Relaxed crystal structures

Mg5Bi2Te2 (P42/nmc), relaxed in r2SCAN+rVV10:
{"group": "P4_2/nmc", "origin": 1, "cell": {"a": 4.701, "c": 26.011}, "sites": [["Mg", "2a", 0, 0, 0], ["Mg", "4c", 0, 0, 0.3821], ["Mg", "4c", 0, 0, 0.2461], ["Te", "4d", 0, 0.5, 0.059], ["Bi", "4d", 0, 0.5, 0.3168]]}

Mg5Bi2Te2 (P-4m2), relaxed in r2SCAN+rVV10:
{"group": "P-4m2", "cell": {"a": 9.323, "c": 13.231}, "sites": [["Mg", "4j", 0.2483, 0, 0.1202], ["Mg", "4j", 0.2664, 0, 0.8684], ["Mg", "4k", 0.2655, 0.5, 0.8638], ["Mg", "4j", 0.2491, 0, 0.3847], ["Mg", "4k", 0.2488, 0.5, 0.3802], ["Bi", "4h", 0.258, 0.258, 0], ["Bi", "2e", 0, 0, 0.2532], ["Bi", "2g", 0, 0.5, 0.7467], ["Te", "2g", 0, 0.5, 0.2628], ["Te", "2f", 0.5, 0.5, 0.2645], ["Te", "4i", 0.2513, 0.2513, 0.5]]}

Mg5Bi2Te2 (I-42d), relaxed in r2SCAN+rVV10:
{"group": "I-42d", "cell": {"a": 13.219, "c": 26.334}, "sites": [["Mg", "16e", 0.1191, 0.1242, 0.0619], ["Mg", "16e", 0.1344, 0.8694, 0.0667], ["Mg", "16e", 0.1335, 0.118, 0.1926], ["Mg", "16e", 0.3852, 0.1264, 0.0641], ["Mg", "16e", 0.1228, 0.8767, 0.5623], ["Bi", "16e", 0.2557, 0.0045, 0.0004], ["Bi", "8c", 0, 0, 0.1291], ["Bi", "8d", 0.25, 0.25, 0.125], ["Te", "16e", 0.243, -0.0041, 0.4979], ["Te", "8c", 0, 0, 0.3766], ["Te", "8d", 0.7365, 0.25, 0.125]]}

Mg5Bi2Se2 (I-42d), relaxed in r2SCAN+rVV10:
{"group": "I-42d", "cell": {"a": 12.641, "c": 25.556}, "sites": [["Mg", "16e", 0.1225, 0.1257, 0.0627], ["Mg", "16e", 0.1423, 0.8606, 0.07], ["Mg", "16e", 0.1528, 0.1112, 0.1952], ["Mg", "16e", 0.4066, 0.1269, 0.063], ["Mg", "16e", 0.1202, 0.8803, 0.5626], ["Bi", "16e", 0.2658, 0.003, 0.0003], ["Bi", "8c", 0, 0, 0.1327], ["Bi", "8d", 0.2661, 0.25, 0.125], ["Se", "16e", 0.2318, -0.0048, 0.4967], ["Se", "8c", 0, 0, 0.3781], ["Se", "8d", 0.7243, 0.25, 0.125]]}

Mg5Bi2Te2 (P42/nmc), relaxed in r2SCAN+rVV10:
{"group": "P4_2/nmc", "origin": 1, "cell": {"a": 9.344, "c": 26.412}, "sites": [["Mg", "8g", 0, 0.2499, 0.9416], ["Mg", "8g", 0, 0.2501, 0.559], ["Mg", "8g", 0, 0.2499, 0.8088], ["Mg", "8g", 0, 0.2687, 0.1825], ["Mg", "8g", 0, 0.2313, 0.3176], ["Bi", "8e", 0.25, 0.25, 0.25], ["Bi", "4c", 0, 0, 0.1242], ["Bi", "4d", 0, 0.5, 0.8758], ["Te", "8f", 0.2501, 0.2501, 0], ["Te", "4d", 0, 0.5, 0.1169], ["Te", "4c", 0, 0, 0.3831]]}

Mg5Bi2Te2 (P-3m1), relaxed in r2SCAN+rVV10:
{"group": "P-3m1", "cell": {"a": 4.639, "c": 14.484}, "sites": [["Mg", "1a", 0, 0, 0], ["Mg", "2d", "1/3", "2/3", 0.3254], ["Mg", "2d", "1/3", "2/3", 0.8144], ["Bi", "2d", "1/3", "2/3", 0.1148], ["Te", "2d", "1/3", "2/3", 0.6175]]}

Bi2Ge2S5 (Pnma), relaxed in r2SCAN:
{"group": "Pnma", "cell": {"a": 19.893, "b": 3.894, "c": 11.329}, "sites": [["Bi", "4c", 0.6968, 0.75, 0.1664], ["Bi", "4c", 0.3794, 0.75, 0.1375], ["Ge", "4c", 0.5765, 0.75, 0.5078], ["Ge", "4c", 0.4665, 0.75, 0.8012], ["S", "4c", 0.7247, 0.25, -0.0012], ["S", "4c", 0.6299, 0.25, 0.3096], ["S", "4c", 0.5246, 0.25, 0.618], ["S", "4c", 0.4249, 0.25, 0.9307], ["S", "4c", 0.3285, 0.25, 0.2655]]}

Bi2Sn2S5 (Pnma), relaxed in r2SCAN:
{"group": "Pnma", "cell": {"a": 20.262, "b": 3.994, "c": 11.587}, "sites": [["Bi", "4c", 0.6961, 0.75, 0.1666], ["Bi", "4c", 0.373, 0.75, 0.1289], ["Sn", "4c", 0.5872, 0.75, 0.5111], ["Sn", "4c", 0.4741, 0.75, 0.8019], ["S", "4c", 0.7281, 0.25, 0.0058], ["S", "4c", 0.6332, 0.25, 0.307], ["S", "4c", 0.5224, 0.25, 0.6244], ["S", "4c", 0.4194, 0.25, 0.9381], ["S", "4c", 0.3259, 0.25, 0.2556]]}

Ba5Bi2O2 (Pnma), relaxed in r2SCAN+rVV10:
{"group": "Pnma", "cell": {"a": 7.54, "b": 22.249, "c": 7.599}, "sites": [["Bi", "8d", 0.4953, 0.1128, 0.0013], ["O", "4a", 0, 0, 0], ["O", "4c", 0.9765, 0.25, 0.9302], ["Ba", "8d", 0.2496, 0.9958, 0.2487], ["Ba", "8d", 0.0167, 0.1433, 0.0323], ["Ba", "4c", 0.6445, 0.25, 0.858]]}
